Relaxed structures from a DFT study of these cases:
- an O vacancy with added 2 H near the interface of amorphous SiO2 on amorphous InGaZnO4
- an O vacancy near the interface of amorphous SiO2 on amorphous InGaZnO4

They can include metastable forms and reference structures, such as a clean host or a free molecule. Learned potentials proposed many of the starting structures, and made any amorphous part.

A periodic cell (Ga20H2In20O149Si35Zn20, charge +4), relaxed in r2SCAN:
246
Lattice="11 0 0 0 11 0 0 0 26.3236" pbc="T T T"
O 4.149 2.72 0.033
O 6.286 4.45 0.048
H 1.182 0.328 0.052
O 7.611 9.987 0.058
Si 9.296 9.99 0.075
O 9.868 0.467 0.265
O 6.769 1.874 0.336
O 2.067 0.241 0.465
O 1.396 7.611 0.497
Ga 6.297 0.15 0.711
Zn 8.929 2.022 0.673
Zn 0.269 5.933 0.796
O 9.332 5.998 0.914
In 5.239 6.044 0.991
O 6.642 7.513 1.058
O 9.823 9.006 1.288
In 8.501 7.471 2.066
Ga 0.582 8.558 2.098
O 8.809 3.177 2.191
O 0.804 4.651 2.167
In 1.857 0.997 2.463
O 6.159 10.866 2.478
O 4.244 5.274 2.578
Ga 10.431 3.6 2.896
Zn 2.527 4.265 3.004
O 2.207 8.202 3.019
O 5.86 2.81 3.097
O 0.672 10.254 3.061
O 0.198 1.954 3.178
O 10.534 7.328 3.158
Zn 5.021 9.437 3.192
O 3.459 10.745 3.167
Zn 7.705 2.417 3.55
O 2.952 2.463 3.58
Zn 3.43 6.91 3.73
Ga 5.553 4.495 3.755
O 7.95 8.517 3.797
In 4.91 1.176 3.943
O 7.017 5.604 3.885
Ga 2.172 9.723 4.138
Zn 7.381 10.316 4.092
Zn 0.44 5.916 4.247
O 4.975 7.875 4.23
O 8.485 0.823 4.388
O 10.177 4.41 4.572
O 2.324 5.555 4.551
In 10.597 0.598 4.7
In 9.729 8.234 4.935
Zn 6.703 7.299 5.004
O 5.664 10.48 5.001
O 1.761 0.475 5.303
O 4.757 4.579 5.413
Ga 2.583 2.107 5.473
O 7.213 3.059 5.539
In 8.255 4.881 5.517
O 2.663 8.934 5.716
O 10.739 9.774 5.753
O 4.373 1.886 5.892
O 0.159 6.941 6.022
O 8.523 6.895 5.956
Zn 4.767 9.082 6.113
Ga 3.125 4.957 6.237
O 1.825 3.546 6.338
O 10.197 1.797 6.391
Zn 10.843 3.618 6.473
In 8.074 1.357 6.553
Ga 5.576 3.446 6.728
Ga 1.722 7.638 6.662
O 6.148 7.876 6.955
O 8.176 10.326 7.018
O 9.436 4.733 7.319
O 2.917 6.419 7.274
In 1.946 10.486 7.28
Ga 9.941 6.579 7.531
O 6.154 1.733 7.646
O 6.639 4.852 7.559
Zn 10.023 9.836 7.642
Ga 4.503 0.9 7.728
O 4.128 10.106 7.666
O 2.7 1.374 7.862
O 3.993 3.94 7.872
Ga 7.477 8.827 7.852
O 9.197 8.132 8.245
O 1.473 8.631 8.211
Zn 5.69 6.547 8.418
O 8.512 2.219 8.507
Ga 2.374 3.07 8.462
O 0.292 10.986 8.49
Zn 10.381 1.663 8.585
Ga 7.917 4.013 8.674
O 0.366 6.137 8.715
O 0.533 3.272 8.774
In 2.261 6.941 9.424
O 4.303 7.598 9.436
Ga 6.668 1.481 9.514
O 6.836 9.25 9.527
O 4.894 0.73 9.696
Ga 10.745 4.704 9.685
In 4.714 9.575 9.838
O 6.564 3.323 9.911
Zn 4.779 4.08 9.899
O 8.914 4.97 9.906
Zn 0.86 9.678 10.094
O 3.082 2.99 10.217
O 6.272 6.142 10.388
O 3.454 5.518 10.558
O 2.785 10.139 10.753
O 7.593 0.714 10.863
O 10.25 10.439 10.852
In 8.32 9.671 10.972
In 3.088 1.132 11.105
O 1.345 8.002 11.059
Ga 7.905 5.875 11.239
O 0.508 5.011 11.324
Ga 4.752 6.708 11.32
O 9.727 2.554 11.397
Zn 2.305 4.231 11.53
O 8.93 7.344 11.659
Ga 10.543 0.957 11.915
In 7.71 2.615 11.908
O 1.236 1.692 12.005
O 4.764 8.526 11.954
O 5.634 2.504 12.298
In 0.121 6.942 12.383
Zn 10.511 3.889 12.617
O 7.576 4.641 12.562
In 2.681 8.943 12.744
O 7.582 9.509 12.89
O 4.554 5.736 13.031
O 3.549 1.128 13.139
O 2.18 6.889 13.342
O 9.881 0.082 13.448
O 2.442 4.188 13.45
Si 5.083 1.548 13.531
Ga 5.752 9.207 13.492
O 5.906 0.15 13.618
Zn 8.503 7.907 13.579
O 10.235 5.539 13.675
O 10.396 8.429 13.709
O 1.343 10.21 13.682
In 5.94 4.245 13.907
Si 3.103 5.649 13.867
Zn 7.87 0.179 13.98
O 8.178 2.117 14.034
In 1.86 2.101 14.068
O 10.803 2.726 14.122
Si 10.833 9.926 14.15
O 6.574 7.705 14.308
O 4.068 9.226 14.435
O 5.118 2.549 14.767
Si 9.428 2.603 14.988
Si 9.723 5.499 15.217
O 3.414 5.694 15.442
O 8.614 6.702 15.374
O 9.027 4.078 15.523
O 6.341 5.302 15.544
Si 6.955 6.749 15.579
O 10.447 10.097 15.729
Si 4.042 9.703 16.009
O 1.964 2.051 16.051
O 9.729 1.627 16.234
O 10.952 5.707 16.221
O 5.412 10.541 16.22
O 7.927 10.83 16.272
O 2.755 10.575 16.388
Si 9.531 0.075 16.627
O 4.388 3.753 16.959
Si 3.577 5.124 16.958
O 6.598 7.468 16.97
O 4.141 8.453 17.004
Si 6.548 0.201 17.131
Si 2.443 0.993 17.143
O 6.306 1.788 17.288
O 2.083 4.883 17.555
Si 0.596 5.505 17.676
Si 4.96 2.543 17.831
Si 5.203 7.53 17.796
O 4.415 6.131 17.921
O 3.787 1.436 17.954
O 9.836 10.837 18.18
O 1.309 0.76 18.28
O 0.691 7.001 18.307
O 10.653 4.568 18.633
O 6.65 10.55 18.61
Si 10.94 0.608 19.094
O 5.705 8.149 19.218
O 5.367 3.156 19.282
O 10.274 2.04 19.465
O 2.735 8.337 19.491
Si 1.462 7.351 19.666
Si 5.979 9.661 19.767
Si 10.55 3.557 19.886
O 2.046 5.949 20.228
O 4.5 10.19 20.215
O 0.188 10.765 20.449
Si 4.997 3.9 20.634
O 5.259 5.506 20.635
O 0.923 3.585 20.73
O 0.469 8.107 20.708
Si 3.489 9.049 20.742
O 3.434 3.747 21.011
O 9.418 4.017 21.003
Si 2.083 4.607 21.092
O 6.857 9.681 21.128
Si 0.738 9.573 21.371
O 4.325 7.913 21.578
O 2.334 9.704 21.675
O 5.868 3.24 21.824
Si 5.22 6.6 21.813
O 6.783 6.851 22.175
Si 9.213 3.765 22.57
O 1.927 5.174 22.624
O 6.283 0.747 22.724
Si 6.862 10.228 22.656
O 10.984 9.624 22.799
Si 6.554 2.311 22.916
O 8.151 2.613 22.935
O 9.138 7.732 23.003
O 8.428 10.301 23.099
O 4.543 5.923 23.162
Si 7.961 6.669 23.223
O 8.621 5.14 23.333
O 10.615 3.405 23.354
Si 9.58 9.239 23.449
Si 3.101 5.457 23.672
O 6.042 9.297 23.698
O 5.941 2.78 24.364
O 3.322 4.021 24.412
O 3.141 1.096 24.641
H 0.805 5.775 24.628
O 2.43 6.607 24.645
O 7.388 6.757 24.771
Si 10.989 3.601 24.905
O 9.777 9.229 25.061
Si 2.956 2.651 25.166
O 0.245 5.225 25.208
O 2.684 9.327 25.156
O 1.32 2.794 25.463
In 6.24 8.458 25.501
Si 3.263 10.776 25.609
O 9.615 3.417 25.766
In 8.283 5.101 25.762
Si 2.651 7.791 25.752
Si 5.752 2.94 25.942
O 4.73 10.55 26.24
O 4.197 7.519 26.27

A periodic cell (Ga20H2In20O149Si35Zn20, charge +4), relaxed in r2SCAN:
246
Lattice="11 0 0 0 11 0 0 0 26.3236" pbc="T T T"
H 10.702 0.638 0.01
O 4.131 2.754 0.036
O 6.289 4.471 0.037
Si 9.226 9.909 0.037
O 7.595 10.049 0.031
O 9.755 0.504 0.179
O 6.731 1.888 0.321
O 2.174 0.254 0.534
O 1.369 7.603 0.516
Zn 8.722 2.177 0.623
Ga 6.229 0.16 0.716
Zn 0.234 5.92 0.84
O 9.293 6.015 0.886
In 5.253 6.068 1.007
O 6.618 7.576 1.047
O 9.796 9.049 1.282
In 8.478 7.466 2.067
Ga 0.63 8.553 2.103
O 8.836 3.146 2.237
O 0.812 4.636 2.181
In 1.925 0.959 2.389
O 6.167 10.863 2.48
O 4.269 5.263 2.582
Ga 10.477 3.542 2.919
Zn 2.555 4.245 2.996
O 2.233 8.18 3.047
O 5.882 2.789 3.108
O 10.546 7.313 3.115
O 0.688 10.225 3.068
O 0.251 1.903 3.154
Zn 5.035 9.425 3.218
O 3.496 10.72 3.246
O 2.974 2.444 3.573
Zn 7.718 2.396 3.593
Ga 5.573 4.479 3.756
Zn 3.455 6.894 3.761
O 7.968 8.505 3.798
O 7.04 5.589 3.877
In 4.932 1.162 3.977
Zn 7.407 10.303 4.101
Zn 0.461 5.896 4.228
Ga 2.183 9.715 4.161
O 5.005 7.856 4.25
O 8.518 0.801 4.393
O 10.21 4.38 4.577
O 2.344 5.525 4.551
In 10.633 0.581 4.698
In 9.759 8.213 4.914
Zn 6.728 7.28 5.022
O 5.711 10.471 5.024
O 1.77 0.46 5.339
Ga 2.587 2.098 5.435
O 4.777 4.556 5.415
O 7.236 3.043 5.548
In 8.284 4.861 5.507
O 2.689 8.921 5.732
O 10.752 9.751 5.746
O 4.364 1.867 5.917
O 8.55 6.875 5.938
O 0.183 6.921 6.005
Zn 4.793 9.073 6.125
Ga 3.144 4.936 6.243
O 10.215 1.78 6.391
O 1.848 3.518 6.35
Zn 10.865 3.597 6.494
In 8.097 1.339 6.563
Ga 5.592 3.436 6.743
Ga 1.74 7.624 6.66
O 6.174 7.863 6.965
O 8.196 10.315 7.034
O 9.45 4.72 7.317
O 2.934 6.402 7.273
In 1.975 10.476 7.301
Ga 9.96 6.564 7.52
O 6.654 4.844 7.561
Zn 10.047 9.812 7.633
Ga 4.517 0.894 7.745
O 6.17 1.726 7.65
O 4.157 10.097 7.676
O 4.01 3.931 7.878
Ga 7.497 8.818 7.866
O 2.719 1.341 7.952
O 9.214 8.111 8.237
O 1.481 8.616 8.207
Zn 5.701 6.54 8.425
O 8.53 2.211 8.513
Ga 2.389 3.06 8.465
O 0.301 10.968 8.492
Zn 10.397 1.646 8.593
Ga 7.933 4.007 8.674
O 0.384 6.122 8.704
O 0.544 3.263 8.774
In 2.271 6.938 9.424
O 4.313 7.598 9.438
Ga 6.69 1.475 9.52
O 6.854 9.24 9.539
O 4.922 0.722 9.712
Ga 10.756 4.698 9.684
In 4.732 9.571 9.849
O 6.582 3.318 9.912
Zn 4.795 4.077 9.912
O 8.925 4.974 9.904
Zn 0.864 9.679 10.096
O 3.096 2.999 10.226
O 6.276 6.134 10.391
O 3.463 5.521 10.561
O 2.792 10.136 10.754
O 7.611 0.715 10.876
O 10.257 10.441 10.856
In 8.332 9.668 10.986
In 3.09 1.132 11.088
O 1.347 8.003 11.054
Ga 7.914 5.879 11.236
O 0.517 5.018 11.321
Ga 4.758 6.71 11.324
O 9.733 2.563 11.391
Zn 2.313 4.237 11.533
O 8.931 7.352 11.658
Ga 10.544 0.963 11.911
In 7.716 2.625 11.907
O 1.238 1.693 11.995
O 4.77 8.527 11.957
O 5.639 2.521 12.298
In 0.124 6.949 12.38
Zn 10.517 3.897 12.611
O 7.582 4.65 12.563
In 2.681 8.952 12.741
O 7.585 9.51 12.901
O 4.555 5.74 13.035
O 3.551 1.137 13.125
O 2.182 6.897 13.338
O 9.881 0.091 13.446
Si 5.083 1.555 13.522
O 2.441 4.196 13.452
Ga 5.751 9.213 13.496
O 5.906 0.157 13.602
Zn 8.503 7.908 13.584
O 10.232 5.548 13.666
O 10.398 8.436 13.706
O 1.343 10.219 13.686
In 5.942 4.247 13.906
Si 3.102 5.657 13.866
Zn 7.868 0.188 13.974
O 8.178 2.126 14.03
In 1.862 2.102 14.056
O 10.805 2.733 14.114
Si 10.831 9.934 14.148
O 6.565 7.711 14.316
O 4.061 9.238 14.433
O 5.117 2.549 14.765
Si 9.431 2.612 14.98
Si 9.722 5.508 15.208
O 3.405 5.71 15.443
O 8.611 6.708 15.368
O 9.03 4.086 15.518
O 6.341 5.303 15.545
Si 6.951 6.752 15.581
O 10.437 10.102 15.727
O 1.961 2.054 16.038
Si 4.034 9.716 16.008
O 9.731 1.637 16.226
O 10.955 5.721 16.206
O 5.397 10.569 16.203
O 7.917 10.85 16.257
O 2.741 10.575 16.4
Si 9.522 0.087 16.618
O 4.375 3.762 16.951
Si 3.567 5.136 16.956
O 6.602 7.464 16.978
O 4.154 8.468 17.002
Si 6.538 0.218 17.116
Si 2.43 1.002 17.139
O 6.296 1.804 17.291
O 2.073 4.893 17.556
Si 0.589 5.525 17.665
Si 4.944 2.554 17.826
Si 5.204 7.536 17.797
O 4.406 6.142 17.919
O 3.774 1.445 17.951
O 9.817 10.859 18.175
O 1.286 0.792 18.273
O 0.692 7.024 18.286
O 10.632 4.602 18.622
O 6.642 10.549 18.585
Si 10.914 0.645 19.084
O 5.702 8.153 19.223
O 5.343 3.171 19.277
O 10.239 2.076 19.449
O 2.734 8.353 19.477
Si 1.453 7.375 19.648
Si 5.98 9.671 19.753
Si 10.514 3.594 19.875
O 2.016 5.971 20.227
O 4.505 10.202 20.209
O 0.159 10.811 20.444
Si 4.952 3.914 20.623
O 5.19 5.522 20.628
O 0.878 3.615 20.729
O 0.456 8.148 20.674
Si 3.478 9.074 20.73
O 3.388 3.746 20.991
O 9.378 4.066 20.988
Si 2.049 4.626 21.087
O 6.877 9.714 21.102
Si 0.727 9.61 21.343
O 4.286 7.933 21.584
O 2.32 9.748 21.642
O 5.828 3.269 21.819
Si 5.167 6.611 21.809
O 6.737 6.857 22.139
Si 9.176 3.821 22.556
O 1.902 5.186 22.619
Si 6.866 10.262 22.628
O 6.276 0.776 22.704
O 10.977 9.638 22.775
Si 6.526 2.342 22.901
O 8.121 2.665 22.925
O 9.085 7.779 22.964
O 8.435 10.366 23.079
O 4.505 5.935 23.169
Si 7.899 6.731 23.207
O 10.579 3.467 23.34
O 8.578 5.197 23.334
Si 9.563 9.272 23.4
O 6.08 9.291 23.646
Si 3.068 5.447 23.682
O 5.925 2.804 24.355
O 3.277 4.002 24.406
O 3.154 1.088 24.66
H 0.837 5.803 24.714
O 2.387 6.591 24.666
O 7.328 6.835 24.752
Si 10.965 3.637 24.891
O 9.78 9.252 25.022
Si 2.918 2.624 25.172
O 0.214 5.25 25.232
O 2.671 9.32 25.178
O 1.268 2.795 25.443
In 6.085 8.527 25.493
O 9.572 3.437 25.734
In 8.259 5.177 25.687
Si 3.2 10.79 25.703
Si 2.619 7.796 25.759
Si 5.715 2.978 25.925
O 4.775 10.468 26.151
O 4.169 7.496 26.265

A periodic cell (Ga20H2In20O149Si35Zn20, charge +4), relaxed in r2SCAN:
246
Lattice="11 0 0 0 11 0 0 0 26.3236" pbc="T T T"
O 6.332 4.463 0.028
Si 9.262 9.956 0.018
O 9.784 0.545 0.139
O 4.101 2.796 0.056
O 7.627 10.087 0.089
O 6.668 1.893 0.451
O 2.216 0.047 0.597
Zn 8.668 2.168 0.618
Zn 0.311 6.02 0.593
O 1.463 7.688 0.555
Ga 6.22 0.148 0.748
O 9.356 6.012 1.006
In 5.358 6.066 0.957
O 6.661 7.636 1.054
O 9.874 9.126 1.263
In 8.558 7.553 1.996
O 0.775 4.827 2.099
Ga 0.799 8.7 2.059
In 1.865 1.115 2.228
O 8.803 3.256 2.163
O 6.005 10.701 2.498
O 4.311 5.458 2.599
Zn 4.526 9.419 2.743
Ga 10.442 3.729 2.799
Zn 2.509 4.721 2.842
O 2.659 8.601 2.87
O 0.303 2.105 3.104
H 3.888 2.772 3.067
O 5.637 2.83 3.129
O 0.71 10.358 3.056
O 10.782 7.556 3.177
O 2.917 2.796 3.283
O 3.483 0.121 3.386
Zn 7.632 2.6 3.491
O 8.008 8.493 3.731
Ga 5.504 4.573 3.802
Zn 7.487 10.294 3.805
O 6.964 5.665 3.915
Zn 3.511 7.209 4.022
O 8.464 0.913 4.066
In 5.207 1.057 4.206
Zn 0.434 6.024 4.236
Ga 2.183 10.015 4.188
O 5.041 8.291 4.355
O 10.133 4.562 4.456
O 2.347 5.825 4.529
In 10.532 0.728 4.555
In 9.765 8.296 4.918
Zn 6.742 7.389 4.987
Ga 2.538 2.232 5.223
O 1.64 0.633 5.334
O 7.163 3.095 5.419
O 4.704 4.682 5.44
O 6.354 10.801 5.377
In 8.212 4.907 5.528
O 2.344 9.048 5.683
O 4.231 1.963 5.811
O 10.093 10.073 5.775
O 8.532 6.919 5.914
O 1.714 3.644 5.987
O 0.127 7.048 6.044
Zn 5.111 9.305 6.09
O 10.035 1.932 6.196
Ga 3.021 5.004 6.237
Zn 10.8 3.707 6.256
In 7.917 1.245 6.357
Ga 1.662 7.735 6.745
Ga 5.45 3.497 6.762
O 6.235 7.935 7.022
O 9.468 4.764 7.278
O 2.852 6.49 7.27
In 2.018 10.62 7.309
O 4.123 10.194 7.426
Ga 9.898 6.63 7.501
O 6.089 1.881 7.559
O 6.614 4.826 7.601
O 3.826 4.023 7.749
Zn 9.908 10.04 7.775
Ga 4.609 0.876 7.931
O 7.895 10.683 7.898
Ga 7.463 8.835 8.073
O 9.228 8.243 8.167
O 2.846 1.347 8.313
Zn 10.473 1.839 8.289
O 8.569 2.196 8.338
O 1.549 8.739 8.306
O 0.317 0.14 8.376
Zn 5.639 6.426 8.411
Ga 2.537 3.122 8.69
Ga 7.892 3.917 8.68
O 0.306 6.249 8.736
O 0.685 3.354 8.78
Ga 7.138 1.119 9.301
In 2.273 6.953 9.431
O 4.381 7.51 9.443
O 5.285 0.455 9.649
Ga 10.74 4.751 9.63
O 6.91 8.792 9.822
O 6.799 2.989 9.935
O 8.886 4.966 9.851
In 4.872 9.427 10.036
Zn 0.95 9.599 10.072
O 3.336 3.011 10.409
O 6.114 5.691 10.54
Zn 5.175 3.732 10.647
O 3.222 5.606 10.689
O 2.905 10.064 10.76
O 10.331 10.299 10.762
O 7.807 0.497 10.902
In 3.032 1.062 11.05
O 1.388 7.981 11.138
In 8.447 9.448 11.12
O 9.733 2.496 11.323
O 0.435 4.96 11.319
Ga 7.869 5.733 11.268
Ga 4.67 6.554 11.378
Zn 2.241 4.208 11.584
O 8.863 7.223 11.709
Ga 10.521 0.874 11.763
O 1.213 1.624 11.917
In 7.735 2.411 11.871
O 4.775 8.366 12.023
O 5.614 2.491 12.251
In 0.189 6.85 12.419
Zn 10.395 3.843 12.578
O 7.657 4.465 12.59
In 2.684 8.862 12.791
O 7.613 9.388 13.037
O 3.52 1.115 13.094
O 4.563 5.535 13.072
O 9.882 0.02 13.331
O 2.216 6.798 13.4
O 5.884 0.085 13.461
Si 5.059 1.484 13.476
O 2.381 4.103 13.502
Ga 5.768 9.096 13.541
O 10.415 8.382 13.65
O 10.221 5.49 13.684
Zn 8.527 7.762 13.659
O 1.354 10.185 13.682
Si 3.109 5.527 13.913
Zn 7.848 0.099 13.994
In 1.799 2.006 14.026
O 8.154 2.028 14.037
In 6.061 4.145 14.002
O 10.771 2.671 14.069
Si 10.824 9.892 14.085
O 6.527 7.559 14.36
O 4.076 9.176 14.451
O 5.19 2.435 14.741
Si 9.42 2.535 14.961
Si 9.735 5.422 15.23
O 8.626 6.632 15.411
O 9.013 4.008 15.503
O 3.433 5.622 15.479
Si 6.961 6.66 15.646
O 6.386 5.196 15.65
O 10.396 10.052 15.656
O 1.979 1.972 16.007
Si 4.054 9.664 16.025
O 9.749 1.576 16.208
O 10.977 5.618 16.21
O 5.407 10.547 16.165
O 7.911 10.811 16.247
O 2.75 10.5 16.415
Si 9.522 0.027 16.596
O 4.398 3.689 16.974
Si 3.581 5.058 16.994
O 6.629 7.389 17.033
O 4.208 8.426 17.024
Si 6.536 0.169 17.12
Si 2.434 0.939 17.132
O 6.299 1.748 17.342
O 2.085 4.811 17.581
Si 0.605 5.457 17.681
Si 5.221 7.47 17.838
Si 4.943 2.49 17.88
O 4.41 6.083 17.942
O 3.771 1.379 17.957
O 9.829 10.791 18.146
O 1.283 0.735 18.254
O 0.708 6.973 18.26
O 10.629 4.555 18.629
O 6.639 10.457 18.563
Si 10.912 0.594 19.066
O 5.312 3.109 19.335
O 5.709 8.084 19.263
O 10.242 2.027 19.416
O 2.738 8.305 19.467
Si 1.453 7.331 19.635
Si 5.98 9.613 19.761
Si 10.51 3.538 19.878
O 2 5.922 20.207
O 4.505 10.156 20.192
O 0.144 10.767 20.429
O 0.45 8.113 20.648
O 0.87 3.572 20.735
Si 4.925 3.881 20.674
O 5.177 5.487 20.652
Si 3.473 9.034 20.721
O 3.361 3.72 21.03
O 9.361 3.989 20.973
Si 2.022 4.603 21.113
O 6.881 9.681 21.1
Si 0.721 9.57 21.326
O 4.273 7.908 21.593
O 2.312 9.723 21.617
Si 5.135 6.574 21.841
O 5.79 3.257 21.885
O 6.698 6.834 22.191
Si 9.185 3.771 22.552
O 1.857 5.213 22.617
Si 6.878 10.252 22.618
O 6.264 0.751 22.679
O 10.979 9.604 22.762
Si 6.519 2.311 22.931
O 8.107 2.633 22.925
O 9.062 7.773 22.927
O 8.449 10.368 23.05
O 4.451 5.913 23.182
Si 7.907 6.693 23.201
O 10.58 3.411 23.332
O 8.582 5.168 23.279
Si 9.556 9.251 23.373
Si 3.001 5.44 23.707
O 6.107 9.29 23.659
O 3.257 3.957 24.344
O 5.931 2.695 24.414
O 3.112 1.089 24.726
O 2.448 6.545 24.771
O 7.419 6.805 24.78
Si 10.924 3.681 24.897
O 9.753 9.258 25.001
O 2.735 9.3 25.102
Si 2.887 2.647 25.185
O 10.954 5.255 25.21
O 1.248 2.827 25.492
In 6.161 8.509 25.484
In 8.535 5.202 25.649
O 9.492 3.277 25.65
Si 3.223 10.752 25.688
Si 2.696 7.8 25.751
H 10.57 0.785 25.95
Si 5.707 2.99 25.962
O 4.79 10.458 26.166
O 4.24 7.554 26.306

A periodic cell (Ga20H2In20O149Si35Zn20, charge +4), relaxed in r2SCAN:
246
Lattice="11 0 0 0 11 0 0 0 26.3236" pbc="T T T"
O 4.291 7.609 0.033
Si 9.414 10.015 0.045
O 6.216 4.447 0.141
O 7.761 10.073 0.102
O 4.167 2.702 0.153
O 10.03 0.504 0.251
O 6.774 1.9 0.51
O 1.499 7.878 0.469
O 2.6 0.059 0.722
Ga 6.34 0.141 0.741
H 0.944 4.793 0.84
O 9.524 6.184 0.863
Zn 8.91 1.944 1.058
In 5.339 6.134 1.067
O 6.759 7.584 1.115
In 0.89 1.023 1.185
O 9.98 9.067 1.245
O 0.846 4.916 1.82
O 8.501 3.78 1.905
In 8.653 7.589 2.064
Ga 0.774 8.755 2.107
O 10.874 2.3 2.448
Ga 10.253 4.085 2.447
O 5.901 10.754 2.447
O 4.213 5.628 2.674
Zn 4.382 9.612 2.797
H 3.497 2.668 2.894
Zn 2.438 4.805 2.881
O 0.594 10.583 2.857
O 8.43 1.085 3.004
O 2.517 8.752 2.952
O 5.481 2.99 3.055
Zn 7.439 2.787 3.204
O 2.647 2.92 3.295
O 10.719 7.698 3.271
Zn 7.509 10.467 3.597
O 3.571 0.133 3.747
O 7.974 8.622 3.713
Ga 5.396 4.668 3.862
O 6.904 5.708 3.857
Zn 3.461 7.292 3.935
In 10.319 1.029 4.149
O 10.078 4.829 4.1
Ga 1.994 10.361 4.121
In 5.175 1.277 4.228
O 4.999 8.347 4.322
Zn 0.357 6.19 4.381
O 2.249 5.939 4.516
Zn 6.726 7.436 4.886
In 9.686 8.518 4.989
Ga 2.413 2.398 5.104
O 6.506 0.059 5.242
O 1.316 0.939 5.208
O 6.966 3.194 5.316
In 8.338 4.846 5.301
O 4.592 4.872 5.489
O 9.551 10.496 5.51
O 9.605 2.366 5.576
O 1.561 9.39 5.62
O 4.095 2.162 5.838
O 8.494 6.915 5.819
Zn 5.155 9.497 5.911
O 1.563 3.755 6.018
O 0.041 7.207 6.084
Ga 2.862 5.127 6.234
In 7.856 1.401 6.322
Zn 10.75 3.424 6.721
Ga 5.313 3.606 6.745
Ga 1.572 7.972 6.751
O 6.168 8.093 6.952
O 3.884 10.413 6.954
O 9.37 4.816 7.227
O 2.776 6.696 7.2
In 1.756 10.874 7.197
Ga 9.781 6.698 7.409
O 5.968 1.961 7.553
Zn 9.697 10.324 7.551
O 6.46 4.875 7.665
Ga 4.464 0.919 7.766
O 3.672 4.177 7.77
O 9.195 8.431 7.947
O 7.702 10.782 7.878
Ga 7.402 8.914 8.041
Zn 5.508 6.532 8.149
O 0.033 0.452 8.184
O 8.579 2.273 8.225
O 1.579 8.944 8.348
O 2.742 1.38 8.396
Ga 7.838 3.974 8.587
Ga 2.461 3.183 8.695
O 0.225 6.396 8.712
O 0.575 3.427 8.755
Ga 6.978 1.116 9.186
Zn 10.236 1.83 9.249
In 2.287 7.026 9.378
O 4.407 7.501 9.402
O 5.139 0.386 9.504
Ga 10.705 4.903 9.596
O 8.85 4.957 9.814
O 6.944 8.75 9.814
O 6.809 2.953 9.895
In 4.917 9.377 10.114
Zn 0.952 9.555 10.117
O 3.337 3.053 10.4
Zn 5.194 3.726 10.618
O 6.109 5.577 10.726
O 3.144 5.674 10.714
O 7.697 0.429 10.765
O 10.366 10.348 10.76
O 2.955 10.019 10.851
In 3.112 1.047 10.953
O 9.795 2.296 11.146
In 8.476 9.443 11.096
O 1.393 7.954 11.159
O 0.352 4.92 11.319
Ga 7.892 5.693 11.271
Ga 4.658 6.482 11.425
Zn 2.198 4.22 11.572
O 8.888 7.176 11.722
In 7.755 2.274 11.768
Ga 10.652 0.802 11.935
O 1.296 1.595 11.874
O 4.817 8.294 12.039
O 5.674 2.484 12.259
Zn 10.16 3.892 12.529
O 7.945 4.317 12.543
In 0.269 6.795 12.475
In 2.725 8.849 12.805
O 3.558 1.118 13.035
O 7.648 9.351 13.019
O 4.598 5.461 13.11
O 5.892 0.026 13.419
O 2.284 6.777 13.43
O 9.896 10.927 13.393
Si 5.088 1.437 13.461
O 2.379 4.094 13.491
Ga 5.807 9.028 13.545
Zn 8.567 7.714 13.66
O 10.451 8.31 13.694
O 1.366 10.144 13.692
O 10.353 5.456 13.777
O 10.729 2.569 13.868
Si 3.152 5.481 13.947
O 8.159 1.938 13.958
In 1.85 2.033 13.98
In 6.176 4.034 13.951
Zn 7.827 0.019 14.058
Si 10.86 9.81 14.146
O 6.606 7.519 14.369
O 4.127 9.111 14.467
O 5.245 2.365 14.738
Si 9.441 2.445 14.867
Si 9.782 5.338 15.287
O 9.035 3.909 15.418
O 8.672 6.549 15.441
O 3.439 5.546 15.518
O 6.434 5.119 15.577
Si 7.008 6.583 15.645
O 10.439 9.961 15.714
O 1.982 1.902 15.959
Si 4.105 9.606 16.043
O 9.817 1.501 16.111
O 5.46 10.493 16.162
O 7.95 10.777 16.256
O 10.943 5.433 16.367
O 2.793 10.445 16.399
Si 9.566 10.984 16.608
O 4.495 3.638 16.994
Si 3.613 4.967 17.027
O 6.641 7.271 17.037
Si 2.45 0.885 17.102
O 4.262 8.384 17.059
Si 6.571 0.104 17.151
O 6.329 1.677 17.393
O 2.132 4.628 17.602
Si 0.657 5.271 17.8
O 3.776 1.336 17.935
Si 4.97 2.426 17.921
Si 5.25 7.393 17.869
O 4.409 6.023 17.97
O 1.291 0.677 18.213
O 9.835 10.78 18.164
O 0.824 6.793 18.341
O 6.671 10.366 18.576
O 10.734 4.382 18.811
Si 10.979 0.465 19.11
O 5.79 7.991 19.28
O 5.296 3.013 19.394
O 10.339 1.865 19.606
O 2.872 8.102 19.554
Si 1.593 7.119 19.713
Si 6.045 9.518 19.796
Si 10.633 3.371 20.076
O 2.152 5.692 20.23
O 4.564 10.022 20.248
O 0.274 10.509 20.37
O 0.585 7.875 20.735
Si 5.038 3.747 20.789
O 5.285 5.354 20.761
Si 3.588 8.86 20.807
O 1.026 3.377 20.877
O 6.96 9.628 21.12
O 9.528 3.824 21.206
Si 2.151 4.445 21.239
O 3.505 3.58 21.271
Si 0.822 9.362 21.356
O 4.435 7.771 21.68
O 2.405 9.534 21.681
O 6.004 3.089 21.901
Si 5.256 6.414 21.982
O 6.817 6.604 22.377
O 1.908 5.165 22.679
Si 6.984 10.133 22.666
O 6.371 0.629 22.846
Si 9.319 3.631 22.791
O 0.054 9.425 22.768
Si 6.636 2.197 23.06
O 8.23 2.49 23.14
O 9.142 7.607 23.142
O 8.564 10.235 23.052
O 4.5 5.755 23.286
Si 8.008 6.495 23.432
Si 9.646 9.12 23.44
O 8.736 5.013 23.504
O 10.711 3.273 23.59
O 6.259 9.098 23.663
Si 3.008 5.414 23.81
O 5.959 2.688 24.479
O 3.142 3.967 24.563
O 3.221 1.086 24.71
O 2.508 6.675 24.719
O 7.465 6.611 24.98
O 2.871 9.364 25.036
Si 0.052 3.55 25.148
O 9.886 9.208 25.057
Si 2.969 2.574 25.321
O 0.575 5.012 25.496
In 6.327 8.472 25.548
Si 2.798 7.899 25.726
Si 3.421 10.761 25.675
O 1.329 2.552 25.791
O 9.664 3.281 25.973
O 5.007 10.452 26.016
Si 5.746 2.92 26.051
In 8.293 4.913 26.143
Zn 0.099 6.679 26.221
